Relaxed point defects in BaSiO3 (R-3m)

Each is one defect in a periodic cell, named by the atoms that it adds and removes. Nearby atoms may have rearranged, and its site needn't be the most stable one. Unless it was free, the lattice is the bulk crystal's, which may come from another functional.

Ni in place of one Si atom (Ba18NiO54Si17, charge -2, atomic moments summing to 2 μB), loosely relaxed in r2SCAN:
90
Lattice="-2.7759 -8.0134 6.6555 -8.3278 1.6027 6.6555 -8.3278 -1.6027 -6.6555" pbc="T T T"
O -9.925 -2.517 -4.497
Ba -8.326 -1.6 -2.324
O -9.945 -3.907 -2.209
O -6.716 -3.904 -2.209
O -11.133 -1.852 -2.213
O -5.523 -1.849 -2.216
Si -11.149 -3.232 -0.97
Si -5.513 -3.231 -0.964
O -11.156 -4.904 -0.055
O -9.713 -7.214 -0.012
Ba -8.331 -4.752 0.032
O -9.957 -2.547 -0.028
O -6.707 -2.531 -0.035
O -15.28 -2.391 0.043
O -12.588 -2.412 -0.039
O -4.068 -2.402 -0.038
Ba -11.058 -0.035 0.028
Ba -5.6 -0.025 0.023
Si -11.116 -6.41 0.905
Si -13.887 -1.621 0.919
Ni -8.324 -1.606 0.905
Si -2.768 -1.616 0.916
O -11.104 -7.774 2.139
O -12.286 -5.734 2.141
O -9.937 -5.725 2.13
O -6.718 -5.729 2.144
O -12.7 -0.935 2.134
O -3.951 -0.932 2.132
O -15.474 -5.737 2.171
O -13.877 -2.967 2.16
O -2.777 -2.965 2.158
O -15.056 -0.916 2.158
O -8.327 -3.05 2.348
O -9.578 -0.883 2.341
O -7.073 -0.88 2.342
Ba -13.884 -8.019 2.388
Ba -8.323 -8.008 2.386
Ba -16.653 -3.203 2.403
Ba -11.069 -3.189 2.379
Ba -5.588 -3.187 2.378
Si -11.105 -6.413 3.294
Si -5.545 -6.408 3.31
Si -13.878 -1.601 3.305
Si -8.326 -1.602 3.324
Si -2.777 -1.603 3.302
Ba -13.88 -4.811 4.245
Ba -2.778 -4.821 4.242
Ba -8.32 -4.808 4.29
Ba -11.097 0.006 4.28
Ba -5.557 0.01 4.284
O -12.294 -7.073 4.434
O -9.919 -7.065 4.435
O -15.475 -7.088 4.488
O -6.728 -7.092 4.475
O -4.377 -7.095 4.478
O -5.551 -5.057 4.485
O -16.652 -5.05 4.493
O -11.107 -5.04 4.478
O -12.691 -2.29 4.483
O -3.969 -2.292 4.477
O -9.505 -2.284 4.583
O -7.142 -2.279 4.58
O -8.326 -0.233 4.571
Si -16.643 -6.405 5.721
Si -11.114 -6.369 5.685
Si -5.558 -6.423 5.709
Si -8.321 -1.591 5.729
O -5.551 -8.004 6.647
O -11.098 -7.752 6.615
O -12.522 -5.554 6.618
O -4.179 -5.64 6.646
O -9.663 -5.528 6.631
O -13.844 -3.263 6.621
Ba -19.425 -8.01 6.652
O -16.655 -7.996 6.657
O -15.283 -5.616 6.65
O -6.925 -5.624 6.66
Ba -11.081 -3.196 6.676
O -8.309 -3.193 6.713
Ba -5.571 -3.218 6.663
O -9.695 -0.788 6.701
Si -13.856 -4.794 7.565
Si -8.337 -4.796 7.592
O -13.873 -6.159 8.795
O -8.33 -6.161 8.812
O -12.691 -4.123 8.822
O -9.505 -4.125 8.837
Ba -11.103 -6.453 9.033
Si -8.329 -4.81 9.986
O -9.502 -5.486 11.144

Ni in place of one Si atom (Ba18NiO54Si17), loosely relaxed in r2SCAN:
90
Lattice="-2.7759 -8.0134 6.6555 -8.3278 1.6027 6.6555 -8.3278 -1.6027 -6.6555" pbc="T T T"
O -9.924 -2.515 -4.495
Ba -8.318 -1.59 -2.337
O -9.93 -3.888 -2.181
O -6.712 -3.892 -2.184
O -11.112 -1.843 -2.182
O -5.53 -1.845 -2.186
Si -11.123 -3.219 -0.953
Si -5.519 -3.222 -0.95
Ba -11.095 -9.605 0.009
O -9.709 -7.208 -0.008
O -11.131 -4.85 -0.028
Ba -8.323 -4.792 -0.021
O -9.854 -2.483 0.002
O -6.793 -2.479 -0.005
O -15.278 -2.398 0.01
O -12.545 -2.402 -0.025
O -4.097 -2.398 -0.024
Ba -5.562 -0.007 -0.016
Si -11.098 -6.403 0.927
Si -13.873 -1.602 0.934
Si -2.77 -1.598 0.932
Ni -8.318 -1.595 0.98
O -9.918 -5.712 2.149
O -11.09 -7.761 2.152
O -15.473 -5.736 2.16
O -12.274 -5.725 2.152
O -6.718 -5.722 2.153
O -13.871 -2.959 2.157
O -2.769 -2.955 2.159
O -8.322 -2.95 2.221
O -15.043 -0.915 2.158
O -12.683 -0.924 2.15
O -9.494 -0.921 2.219
O -7.148 -0.919 2.223
O -3.955 -0.921 2.153
Ba -13.868 -8.009 2.389
Ba -8.321 -8.009 2.38
Ba -16.649 -3.198 2.41
Ba -11.121 -3.216 2.382
Ba -5.52 -3.214 2.383
Si -16.65 -6.409 3.326
Si -11.095 -6.405 3.313
Si -5.544 -6.407 3.318
Si -13.87 -1.597 3.317
Si -2.77 -1.595 3.318
Si -8.321 -1.597 3.4
Ba -13.88 -4.812 4.249
Ba -8.315 -4.823 4.282
Ba -2.768 -4.81 4.253
Ba -11.115 0.019 4.279
Ba -5.533 0.02 4.278
O -15.471 -7.088 4.487
O -12.279 -7.071 4.467
O -9.914 -7.068 4.469
O -6.725 -7.089 4.483
O -4.371 -7.091 4.484
O -5.548 -5.05 4.486
O -16.648 -5.049 4.489
O -11.097 -5.037 4.482
O -12.688 -2.284 4.484
O -9.502 -2.277 4.51
O -7.14 -2.277 4.511
O -3.957 -2.281 4.483
O -8.324 -0.232 4.508
Si -16.645 -6.402 5.715
Si -11.104 -6.374 5.703
Si -5.542 -6.41 5.709
Si -8.317 -1.591 5.763
O -16.65 -8.01 6.649
Ba -13.861 -8.012 6.633
O -5.545 -8.012 6.646
O -15.267 -5.608 6.649
O -12.498 -5.569 6.635
O -9.678 -5.554 6.635
O -6.935 -5.61 6.65
O -13.85 -3.231 6.636
O -11.094 -7.847 6.651
O -4.169 -5.622 6.652
Ba -11.087 -3.194 6.664
O -8.313 -3.183 6.669
Ba -5.558 -3.213 6.658
O -9.689 -0.794 6.666
Si -13.867 -4.8 7.577
Si -8.323 -4.805 7.594
O -13.867 -6.162 8.807
O -8.326 -6.17 8.815
O -12.692 -4.121 8.82
O -9.496 -4.123 8.821
Ba -11.092 -6.376 9.039
O -9.497 -5.484 11.145

Ni in place of one Si atom (Ba18NiO54Si17, charge -4), loosely relaxed in r2SCAN:
90
Lattice="-2.7759 -8.0134 6.6555 -8.3278 1.6027 6.6555 -8.3278 -1.6027 -6.6555" pbc="T T T"
O -9.947 -2.532 -4.504
Ba -8.332 -1.609 -2.456
O -9.971 -3.919 -2.199
O -6.711 -3.911 -2.2
O -11.154 -1.874 -2.206
O -5.518 -1.865 -2.209
Si -11.203 -3.252 -0.967
Si -5.483 -3.26 -0.948
O -11.213 -4.969 -0.065
O -12.665 -2.428 -0.051
Ba -11.106 -9.596 0.017
O -9.713 -7.214 0.01
O -4.013 -2.42 -0.049
Ni -8.343 -1.632 0.037
O -2.786 -0.004 0.002
Ba -8.341 -4.642 0.088
O -10.104 -2.633 0.073
O -6.583 -2.602 0.071
O -15.304 -2.379 0.066
Ba -10.971 -0.095 0.094
Ba -5.711 -0.095 0.088
Si -11.134 -6.409 0.917
Si -13.901 -1.624 0.92
Si -2.77 -1.624 0.91
O -11.117 -7.758 2.137
O -9.96 -5.718 2.147
O -12.707 -0.951 2.141
O -3.962 -0.955 2.139
O -15.472 -5.747 2.206
O -12.306 -5.735 2.171
O -6.715 -5.729 2.156
O -13.889 -2.979 2.179
O -2.783 -2.984 2.175
O -15.05 -0.923 2.152
Ba -13.905 -8.032 2.4
Ba -8.318 -7.997 2.393
Ba -16.662 -3.214 2.378
Ba -11.062 -3.185 2.406
O -8.341 -3.158 2.384
Ba -5.625 -3.178 2.407
O -9.645 -0.87 2.375
O -7.041 -0.869 2.386
Si -8.347 -1.649 3.063
Si -11.113 -6.407 3.315
Si -5.552 -6.404 3.329
Si -13.881 -1.611 3.315
Si -2.792 -1.622 3.306
Si -16.659 -6.408 3.358
Ba -13.89 -4.813 4.278
Ba -8.321 -4.784 4.34
Ba -2.786 -4.829 4.271
Ba -11.086 0.007 4.292
Ba -5.585 0.01 4.296
O -9.931 -7.057 4.448
O -15.475 -7.085 4.508
O -12.299 -7.063 4.451
O -6.743 -7.094 4.482
O -4.396 -7.09 4.502
O -5.568 -5.059 4.511
O -16.647 -5.043 4.514
O -11.114 -5.027 4.504
O -12.683 -2.306 4.491
O -3.996 -2.311 4.484
O -9.496 -2.234 4.578
O -7.135 -2.239 4.599
O -8.329 -0.085 4.621
Si -8.315 -1.471 5.599
Si -5.588 -6.441 5.74
Si -11.128 -6.341 5.713
Si -16.629 -6.394 5.756
O -12.54 -5.52 6.626
O -13.816 -3.293 6.626
O -16.661 -7.985 6.68
O -11.113 -7.631 6.721
O -6.916 -5.669 6.694
O -4.206 -5.664 6.676
O -15.29 -5.616 6.673
O -9.664 -5.511 6.652
O -8.302 -3.282 6.735
Ba -11.047 -3.184 6.687
Ba -5.617 -3.226 6.669
O -9.688 -0.785 6.717
Si -13.85 -4.792 7.574
Si -8.354 -4.798 7.608
O -13.872 -6.155 8.811
O -8.34 -6.156 8.834
O -12.689 -4.122 8.854
O -9.513 -4.124 8.881
Ba -11.11 -6.502 9.068
O -9.495 -5.474 11.175

Ni in place of one Si atom (Ba18NiO54Si17, charge -3, atomic moments summing to 1 μB), loosely relaxed in r2SCAN:
90
Lattice="-2.7759 -8.0134 6.6555 -8.3278 1.6027 6.6555 -8.3278 -1.6027 -6.6555" pbc="T T T"
O -9.923 -2.513 -4.488
Ba -8.326 -1.598 -2.296
O -9.948 -3.906 -2.206
O -6.713 -3.906 -2.214
O -11.138 -1.854 -2.213
O -5.522 -1.85 -2.215
Si -5.484 -3.257 -0.965
Si -11.171 -3.241 -0.971
O -11.17 -4.929 -0.065
O -9.713 -7.218 -0.011
O -10.01 -2.577 -0.001
O -6.615 -2.586 0.01
O -15.274 -2.377 0.039
O -12.613 -2.409 -0.048
O -4.022 -2.403 -0.048
Ba -8.329 -4.712 0.078
Ba -11.019 -0.052 0.07
Ba -5.646 -0.053 0.051
Ni -8.334 -1.621 0.685
Si -11.118 -6.417 0.901
Si -13.894 -1.619 0.913
Si -2.755 -1.617 0.913
O -11.108 -7.783 2.139
O -12.288 -5.741 2.141
O -9.944 -5.733 2.128
O -6.709 -5.726 2.142
O -12.71 -0.936 2.13
O -3.948 -0.939 2.129
O -15.47 -5.737 2.182
O -13.883 -2.963 2.162
O -2.77 -2.966 2.165
O -15.063 -0.91 2.16
O -7.089 -0.892 2.301
Ba -13.888 -8.025 2.384
Ba -8.319 -8.003 2.382
Ba -16.652 -3.194 2.391
Ba -11.053 -3.184 2.388
Ba -5.619 -3.179 2.386
O -8.356 -3.12 2.408
O -9.647 -0.882 2.391
Si -8.35 -1.619 3.216
Si -16.658 -6.413 3.336
Si -11.106 -6.421 3.29
Si -5.54 -6.405 3.312
Si -13.885 -1.595 3.303
Si -2.775 -1.603 3.302
Ba -2.78 -4.826 4.244
Ba -13.881 -4.812 4.25
Ba -8.315 -4.802 4.307
Ba -11.089 0.009 4.292
Ba -5.577 0.001 4.269
O -12.298 -7.068 4.428
O -9.923 -7.064 4.433
O -15.475 -7.09 4.489
O -6.727 -7.092 4.473
O -4.378 -7.094 4.482
O -5.549 -5.059 4.491
O -16.649 -5.05 4.496
O -11.11 -5.034 4.476
O -12.686 -2.295 4.478
O -3.974 -2.296 4.476
O -9.51 -2.282 4.606
O -7.127 -2.272 4.572
O -8.316 -0.222 4.556
Si -16.633 -6.402 5.729
Si -5.563 -6.428 5.718
Si -11.127 -6.333 5.683
Si -8.311 -1.579 5.672
O -4.178 -5.647 6.648
O -12.536 -5.523 6.607
O -9.638 -5.49 6.627
O -13.825 -3.288 6.612
O -16.656 -7.987 6.659
O -5.549 -7.995 6.654
O -11.103 -7.643 6.66
O -15.289 -5.621 6.657
O -6.912 -5.631 6.67
Ba -11.059 -3.184 6.681
O -8.287 -3.188 6.725
Ba -5.576 -3.217 6.657
O -9.677 -0.771 6.709
Si -13.845 -4.788 7.561
Si -8.333 -4.781 7.593
O -13.866 -6.154 8.792
O -8.332 -6.155 8.811
O -12.684 -4.12 8.831
O -9.502 -4.117 8.849
Ba -11.11 -6.484 9.038
O -9.499 -5.485 11.149
Ba -11.098 -6.411 13.304

Ni in place of one Si atom (Ba18NiO54Si17, charge -1, atomic moments summing to 1 μB), loosely relaxed in r2SCAN:
90
Lattice="-2.7759 -8.0134 6.6555 -8.3278 1.6027 6.6555 -8.3278 -1.6027 -6.6555" pbc="T T T"
O -9.934 -2.515 -4.493
Ba -8.322 -1.598 -2.323
O -9.941 -3.894 -2.189
O -6.719 -3.898 -2.201
O -11.125 -1.848 -2.19
O -5.53 -1.848 -2.201
Si -11.128 -3.22 -0.955
Si -5.528 -3.227 -0.955
Ba -11.097 -9.608 0
O -9.713 -7.213 -0.011
O -11.137 -4.862 -0.036
Ba -8.322 -4.773 0.015
O -9.876 -2.5 -0.013
O -6.748 -2.512 -0.019
O -15.27 -2.388 0.019
O -12.554 -2.406 -0.031
O -4.079 -2.393 -0.032
Ba -11.068 -0.016 0.005
Ba -5.59 -0.015 -0.014
Si -11.109 -6.41 0.912
Si -13.878 -1.608 0.926
Si -2.775 -1.604 0.925
Ni -8.347 -1.631 0.963
O -11.104 -7.774 2.142
O -12.283 -5.734 2.141
O -9.934 -5.728 2.135
O -6.715 -5.734 2.145
O -12.695 -0.929 2.143
O -3.965 -0.926 2.146
O -15.479 -5.743 2.165
O -13.879 -2.962 2.155
O -2.775 -2.959 2.16
O -15.053 -0.915 2.156
O -7.166 -0.947 2.222
O -8.342 -3.061 2.344
O -9.555 -0.928 2.29
Ba -13.887 -8.018 2.383
Ba -8.32 -8.014 2.38
Ba -16.653 -3.199 2.413
Ba -11.107 -3.208 2.379
Ba -5.562 -3.211 2.375
Si -11.104 -6.416 3.3
Si -5.545 -6.415 3.313
Si -13.878 -1.599 3.31
Si -2.781 -1.6 3.313
Si -8.355 -1.646 3.374
Ba -13.887 -4.806 4.245
Ba -8.315 -4.832 4.292
Ba -2.773 -4.814 4.253
Ba -11.109 0.008 4.275
Ba -5.551 0.007 4.272
O -12.294 -7.071 4.442
O -9.92 -7.069 4.444
O -15.477 -7.095 4.488
O -6.727 -7.098 4.478
O -4.375 -7.097 4.482
O -16.653 -5.055 4.491
O -5.549 -5.06 4.484
O -11.106 -5.041 4.48
O -12.695 -2.286 4.486
O -7.143 -2.277 4.544
O -3.965 -2.286 4.481
O -8.324 -0.249 4.523
O -9.511 -2.287 4.571
Si -16.645 -6.406 5.717
Si -11.116 -6.369 5.69
Si -5.552 -6.418 5.71
Si -8.315 -1.589 5.753
O -16.653 -8.009 6.649
O -5.548 -8.005 6.649
O -11.102 -7.754 6.633
O -15.28 -5.618 6.649
O -4.168 -5.627 6.643
O -12.523 -5.546 6.62
O -9.659 -5.522 6.63
O -13.85 -3.244 6.633
O -6.923 -5.618 6.657
Ba -11.087 -3.188 6.672
O -8.302 -3.175 6.7
Ba -5.558 -3.216 6.658
O -9.685 -0.783 6.688
Si -13.858 -4.796 7.567
Si -8.333 -4.799 7.591
O -13.866 -6.166 8.799
O -8.336 -6.173 8.813
O -12.689 -4.126 8.824
O -9.503 -4.126 8.832
Ba -11.106 -6.425 9.028
Si -8.33 -4.814 9.983
O -9.503 -5.491 11.144
